Relaxed surfaces of MoAlB (Cmcm)

Miller indices refer to the conventional cell with roughly a = 3.2 Å, b = 14.0 Å, c = 3.1 Å. A slab's termination, or an adsorbate's site, needn't be the most stable one. Unless it was free, the lattice is the bulk crystal's, which may come from another functional.

A (010) slab with O added as an adsorbate (Al16B16Mo16O), relaxed in RPBE with the first 32 atoms held:
49
Lattice="0 6.4661 0 -6.2478 -3.2331 0 0 0 27.2418" pbc="T T F"
Al -3.905 0 6.041
Al -0.781 0 6.041
Al -3.905 3.233 6.041
Al -0.781 3.233 6.041
Mo -5.467 -1.617 7.603
Mo -5.467 1.617 7.603
Mo -2.343 1.617 7.603
Mo -2.343 4.85 7.603
B -3.905 0 8.365
B -0.781 0 8.365
B -3.905 3.233 8.365
B -0.781 3.233 8.365
B -5.467 0 9.309
B -2.343 0 9.309
B -5.467 3.233 9.309
B -2.343 3.233 9.309
Mo -3.905 -1.617 10.095
Mo -3.905 1.617 10.095
Mo -0.781 1.617 10.095
Mo -0.781 4.85 10.095
Al -5.467 0 11.64
Al -2.343 0 11.64
Al -5.467 3.233 11.64
Al -2.343 3.233 11.64
Al -3.905 -1.617 13.102
Al -3.905 1.617 13.102
Al -0.781 1.617 13.102
Al -0.781 4.85 13.102
Mo -5.467 0 14.647
Mo -2.343 0 14.647
Mo -5.467 3.233 14.647
Mo -2.343 3.233 14.647
B -3.905 -1.617 15.425
B -3.905 1.617 15.413
B -0.771 1.617 15.476
B -0.791 4.85 15.476
B -5.471 -1.617 16.402
B -5.484 1.616 16.379
B -2.325 1.617 16.378
B -2.338 4.849 16.403
Mo -3.905 0.018 17.074
Mo -3.905 3.215 17.074
Mo -0.781 0 17.221
Mo -0.781 3.233 17.221
Al -5.437 1.616 18.696
Al -2.373 1.617 18.695
Al -5.312 -1.616 18.848
Al -2.5 4.849 18.85
O -3.907 -1.617 19.959

A (010) slab with O added as an adsorbate (Al16B16Mo16O), relaxed in RPBE with the first 32 atoms held:
49
Lattice="0 6.4661 0 -6.2478 -3.2331 0 0 0 27.2418" pbc="T T F"
Al -3.905 0 6.041
Al -0.781 0 6.041
Al -3.905 3.233 6.041
Al -0.781 3.233 6.041
Mo -5.467 -1.617 7.603
Mo -5.467 1.617 7.603
Mo -2.343 1.617 7.603
Mo -2.343 4.85 7.603
B -3.905 0 8.365
B -0.781 0 8.365
B -3.905 3.233 8.365
B -0.781 3.233 8.365
B -5.467 0 9.309
B -2.343 0 9.309
B -5.467 3.233 9.309
B -2.343 3.233 9.309
Mo -3.905 -1.617 10.095
Mo -3.905 1.617 10.095
Mo -0.781 1.617 10.095
Mo -0.781 4.85 10.095
Al -5.467 0 11.64
Al -2.343 0 11.64
Al -5.467 3.233 11.64
Al -2.343 3.233 11.64
Al -3.905 -1.617 13.102
Al -3.905 1.617 13.102
Al -0.781 1.617 13.102
Al -0.781 4.85 13.102
Mo -5.467 0 14.647
Mo -2.343 0 14.647
Mo -5.467 3.233 14.647
Mo -2.343 3.233 14.647
B -3.91 -1.602 15.44
B -3.91 1.602 15.44
B -0.776 1.631 15.44
B -0.776 4.835 15.44
B -5.467 -1.615 16.397
B -5.467 1.615 16.397
B -2.343 1.617 16.367
B -2.343 4.85 16.367
Mo -0.805 0 17.083
Mo -3.881 3.233 17.083
Mo -3.939 0 17.192
Mo -0.747 3.233 17.192
Al -2.343 1.617 18.67
Al -2.343 4.85 18.67
Al -5.467 -1.833 18.879
Al -5.467 1.833 18.879
O -5.467 3.233 20.007
